Relaxed crystal structures

SrCu2(BO3)2 (I4/mcm), relaxed in r2SCAN:
{"group": "I4/mcm", "cell": {"a": 9.018, "c": 6.653}, "sites": [["Sr", "4a", 0, 0, 0.25], ["Cu", "8h", 0.1146, 0.6146, 0], ["B", "8h", 0.2959, 0.7959, 0], ["O", "8h", 0.4026, 0.9026, 0], ["O", "16k", 0.1461, 0.8277, 0]]}

SrLa2Cu2O6 (I4/mmm), relaxed in r2SCAN:
{"group": "I4/mmm", "cell": {"a": 3.838, "c": 19.92}, "sites": [["Sr", "2a", 0, 0, 0], ["La", "4e", 0, 0, 0.1771], ["Cu", "4e", 0, 0, 0.5886], ["O", "8g", 0, 0.5, 0.0883], ["O", "4e", 0, 0, 0.7063]]}

CuInO2 (P63/mmc), relaxed in r2SCAN:
{"group": "P6_3/mmc", "cell": {"a": 3.308, "c": 11.544}, "sites": [["In", "2a", 0, 0, 0], ["Cu", "2c", "1/3", "2/3", 0.25], ["O", "4f", "1/3", "2/3", 0.0916]]}

LuCu2ScO4 (P-3m1), relaxed in r2SCAN:
{"group": "P-3m1", "cell": {"a": 3.324, "c": 11.373}, "sites": [["Sc", "1a", 0, 0, 0], ["Lu", "1b", 0, 0, 0.5], ["Cu", "2d", "1/3", "2/3", 0.2449], ["O", "2d", "1/3", "2/3", 0.0854], ["O", "2d", "1/3", "2/3", 0.4051]]}

LuCu2InO4 (P-3m1), relaxed in r2SCAN:
{"group": "P-3m1", "cell": {"a": 3.37, "c": 11.454}, "sites": [["In", "1a", 0, 0, 0], ["Lu", "1b", 0, 0, 0.5], ["Cu", "2d", "1/3", "2/3", 0.2492], ["O", "2d", "1/3", "2/3", 0.0897], ["O", "2d", "1/3", "2/3", 0.4077]]}

LuCu2InO4 (P-3m1), relaxed in PBEsol:
{"group": "P-3m1", "cell": {"a": 3.366, "c": 11.402}, "sites": [["In", "1a", 0, 0, 0], ["Lu", "1b", 0, 0, 0.5], ["Cu", "2d", "1/3", "2/3", 0.2498], ["O", "2d", "1/3", "2/3", 0.0904], ["O", "2d", "1/3", "2/3", 0.4082]]}

BaLa2Cu2O6 (I4/mmm), relaxed in r2SCAN:
{"group": "I4/mmm", "cell": {"a": 3.864, "c": 20.629}, "sites": [["Ba", "2a", 0, 0, 0], ["La", "4e", 0, 0, 0.1797], ["Cu", "4e", 0, 0, 0.5972], ["O", "8g", 0, 0.5, 0.0958], ["O", "4e", 0, 0, 0.7077]]}

BaSrLaCu2O6 (I4mm), no spin, relaxed in r2SCAN:
{"group": "I4mm", "cell": {"a": 3.835, "c": 20.771}, "sites": [["Ba", "2a", 0, 0, 0], ["La", "2a", 0, 0, 0.1853], ["Sr", "2a", 0, 0, 0.8212], ["Cu", "2a", 0, 0, 0.6016], ["Cu", "2a", 0, 0, 0.3989], ["O", "4b", 0, 0.5, 0.0984], ["O", "4b", 0, 0.5, 0.9097], ["O", "2a", 0, 0, 0.7025], ["O", "2a", 0, 0, 0.2954]]}

LuCu2InO4 (Pnnm), relaxed in r2SCAN:
{"group": "Pnnm", "cell": {"a": 11.463, "b": 5.836, "c": 3.377}, "sites": [["In", "2a", 0, 0, 0], ["Lu", "2d", 0, 0.5, 0.5], ["Cu", "4g", 0.2497, 0.3348, 0], ["O", "4g", 0.091, 0.3301, 0], ["O", "4g", 0.4086, 0.3392, 0]]}

LuCu2ScO4 (Pnnm), no spin, relaxed in r2SCAN:
{"group": "Pnnm", "cell": {"a": 11.359, "b": 5.756, "c": 3.323}, "sites": [["Sc", "2a", 0, 0, 0], ["Lu", "2d", 0, 0.5, 0.5], ["Cu", "4g", 0.2508, 0.3327, 0], ["O", "4g", 0.0907, 0.3215, 0], ["O", "4g", 0.4105, 0.344, 0]]}

LuCu2InO4 (R-3m), relaxed in r2SCAN:
{"group": "R-3m", "cell": {"a": 3.37, "c": 34.359}, "sites": [["In", "3a", 0, 0, 0], ["Lu", "3b", 0, 0, 0.5], ["Cu", "6c", 0, 0, 0.2503], ["O", "6c", 0, 0, 0.3034], ["O", "6c", 0, 0, 0.1974]]}

LuCu2InO4 (P-6m2), relaxed in r2SCAN:
{"group": "P-6m2", "cell": {"a": 3.37, "c": 22.907}, "sites": [["In", "2g", 0, 0, 0.1245], ["Lu", "2g", 0, 0, 0.3745], ["Cu", "1c", "1/3", "2/3", 0], ["Cu", "1d", "1/3", "2/3", 0.5], ["Cu", "2i", "2/3", "1/3", 0.2491], ["O", "2h", "1/3", "2/3", 0.0797], ["O", "2i", "2/3", "1/3", 0.1694], ["O", "2i", "2/3", "1/3", 0.3284], ["O", "2h", "1/3", "2/3", 0.4207]]}
